Relaxed structures from a DFT study of a single Cu adatom on one layer of pseudomorphic Ti on Ta(110)

They can include metastable forms and reference structures, such as a clean host or a free molecule. Learned potentials proposed many of the starting structures, and made any amorphous part.

A clean slab (Ta48Ti16, net moment 25.3 μB), relaxed in r2SCAN+rVV10 with the first 32 atoms held:
64
Lattice="11.4114 0 0 -3.8038 10.7588 0 0 0 22.5" pbc="T T F"
Ta 0 0 2
Ta 2.853 0 2
Ta 5.706 0 2
Ta 8.559 0 2
Ta -0.951 2.69 2
Ta 1.902 2.69 2
Ta 4.755 2.69 2
Ta 7.608 2.69 2
Ta -1.902 5.379 2
Ta 0.951 5.379 2
Ta 3.804 5.379 2
Ta 6.657 5.379 2
Ta -2.853 8.069 2
Ta 0 8.069 2
Ta 2.853 8.069 2
Ta 5.706 8.069 2
Ta 0.951 1.345 4.329
Ta 3.804 1.345 4.329
Ta 6.657 1.345 4.329
Ta 9.509 1.345 4.329
Ta 0 4.035 4.329
Ta 2.853 4.035 4.329
Ta 5.706 4.035 4.329
Ta 8.559 4.035 4.329
Ta -0.951 6.724 4.329
Ta 1.902 6.724 4.329
Ta 4.755 6.724 4.329
Ta 7.608 6.724 4.329
Ta -1.902 9.414 4.329
Ta 0.951 9.414 4.329
Ta 3.804 9.414 4.329
Ta 6.657 9.414 4.329
Ta 0 0 6.648
Ta 2.853 0 6.648
Ta 5.706 0 6.648
Ta 8.559 0 6.648
Ta -0.951 2.69 6.648
Ta 1.902 2.69 6.648
Ta 4.755 2.69 6.648
Ta 7.608 2.69 6.648
Ta -1.902 5.379 6.648
Ta 0.951 5.379 6.648
Ta 3.804 5.379 6.648
Ta 6.657 5.379 6.648
Ta -2.853 8.069 6.648
Ta 0 8.069 6.648
Ta 2.853 8.069 6.648
Ta 5.706 8.069 6.648
Ti 0.951 1.345 8.846
Ti 3.804 1.345 8.846
Ti 6.657 1.345 8.846
Ti 9.509 1.345 8.846
Ti 0 4.035 8.846
Ti 2.853 4.035 8.846
Ti 5.706 4.035 8.846
Ti 8.559 4.035 8.846
Ti -0.951 6.724 8.846
Ti 1.902 6.724 8.846
Ti 4.755 6.724 8.846
Ti 7.608 6.724 8.846
Ti -1.902 9.414 8.846
Ti 0.951 9.414 8.846
Ti 3.804 9.414 8.846
Ti 6.657 9.414 8.846

A clean slab (Ta48Ti16, net moment 16 μB), relaxed in PBEsol with the first 32 atoms held:
64
Lattice="11.3674 0 0 -3.7891 10.7173 0 0 0 22.4132" pbc="T T F"
Ta 0 0 1.992
Ta 2.842 0 1.992
Ta 5.684 0 1.992
Ta 8.525 0 1.992
Ta -0.947 2.679 1.992
Ta 1.895 2.679 1.992
Ta 4.736 2.679 1.992
Ta 7.578 2.679 1.992
Ta -1.895 5.359 1.992
Ta 0.947 5.359 1.992
Ta 3.789 5.359 1.992
Ta 6.631 5.359 1.992
Ta -2.842 8.038 1.992
Ta 0 8.038 1.992
Ta 2.842 8.038 1.992
Ta 5.684 8.038 1.992
Ta 0.947 1.34 4.313
Ta 3.789 1.34 4.313
Ta 6.631 1.34 4.313
Ta 9.473 1.34 4.313
Ta 0 4.019 4.313
Ta 2.842 4.019 4.313
Ta 5.684 4.019 4.313
Ta 8.525 4.019 4.313
Ta -0.947 6.698 4.313
Ta 1.895 6.698 4.313
Ta 4.736 6.698 4.313
Ta 7.578 6.698 4.313
Ta -1.895 9.378 4.313
Ta 0.947 9.378 4.313
Ta 3.789 9.378 4.313
Ta 6.631 9.378 4.313
Ta 0 0 6.619
Ta 2.842 0 6.619
Ta 5.684 0 6.619
Ta 8.525 0 6.619
Ta -0.947 2.679 6.619
Ta 1.895 2.679 6.619
Ta 4.736 2.679 6.619
Ta 7.578 2.679 6.619
Ta -1.895 5.359 6.619
Ta 0.947 5.359 6.619
Ta 3.789 5.359 6.619
Ta 6.631 5.359 6.619
Ta -2.842 8.038 6.619
Ta 0 8.038 6.619
Ta 2.842 8.038 6.619
Ta 5.684 8.038 6.619
Ti 0.947 1.34 8.76
Ti 3.789 1.34 8.76
Ti 6.631 1.34 8.76
Ti 9.473 1.34 8.76
Ti 0 4.019 8.76
Ti 2.842 4.019 8.76
Ti 5.684 4.019 8.76
Ti 8.525 4.019 8.76
Ti -0.947 6.698 8.76
Ti 1.895 6.698 8.76
Ti 4.736 6.698 8.76
Ti 7.578 6.698 8.76
Ti -1.895 9.378 8.76
Ti 0.947 9.378 8.76
Ti 3.789 9.378 8.76
Ti 6.631 9.378 8.76

A clean slab (Ta48Ti16, net moment 21.1 μB), relaxed in RPBE with the first 32 atoms held:
64
Lattice="11.5673 0 0 -3.8558 10.9058 0 0 0 22.8073" pbc="T T F"
Ta 0 0 2.027
Ta 2.892 0 2.027
Ta 5.784 0 2.027
Ta 8.675 0 2.027
Ta -0.964 2.726 2.027
Ta 1.928 2.726 2.027
Ta 4.82 2.726 2.027
Ta 7.712 2.726 2.027
Ta -1.928 5.453 2.027
Ta 0.964 5.453 2.027
Ta 3.856 5.453 2.027
Ta 6.747 5.453 2.027
Ta -2.892 8.179 2.027
Ta 0 8.179 2.027
Ta 2.892 8.179 2.027
Ta 5.784 8.179 2.027
Ta 0.964 1.363 4.388
Ta 3.856 1.363 4.388
Ta 6.747 1.363 4.388
Ta 9.639 1.363 4.388
Ta 0 4.09 4.388
Ta 2.892 4.09 4.388
Ta 5.784 4.09 4.388
Ta 8.675 4.09 4.388
Ta -0.964 6.816 4.388
Ta 1.928 6.816 4.388
Ta 4.82 6.816 4.388
Ta 7.712 6.816 4.388
Ta -1.928 9.543 4.388
Ta 0.964 9.543 4.388
Ta 3.856 9.543 4.388
Ta 6.747 9.543 4.388
Ta 0 0 6.738
Ta 2.892 0 6.738
Ta 5.784 0 6.738
Ta 8.675 0 6.738
Ta -0.964 2.726 6.738
Ta 1.928 2.726 6.738
Ta 4.82 2.726 6.738
Ta 7.712 2.726 6.738
Ta -1.928 5.453 6.738
Ta 0.964 5.453 6.738
Ta 3.856 5.453 6.738
Ta 6.747 5.453 6.738
Ta -2.892 8.179 6.738
Ta 0 8.179 6.738
Ta 2.892 8.179 6.738
Ta 5.784 8.179 6.738
Ti 0.964 1.363 8.931
Ti 3.856 1.363 8.931
Ti 6.747 1.363 8.931
Ti 9.639 1.363 8.931
Ti 0 4.09 8.931
Ti 2.892 4.09 8.931
Ti 5.784 4.09 8.931
Ti 8.675 4.09 8.931
Ti -0.964 6.816 8.931
Ti 1.928 6.816 8.931
Ti 4.82 6.816 8.931
Ti 7.712 6.816 8.931
Ti -1.928 9.543 8.931
Ti 0.964 9.543 8.931
Ti 3.856 9.543 8.931
Ti 6.747 9.543 8.931
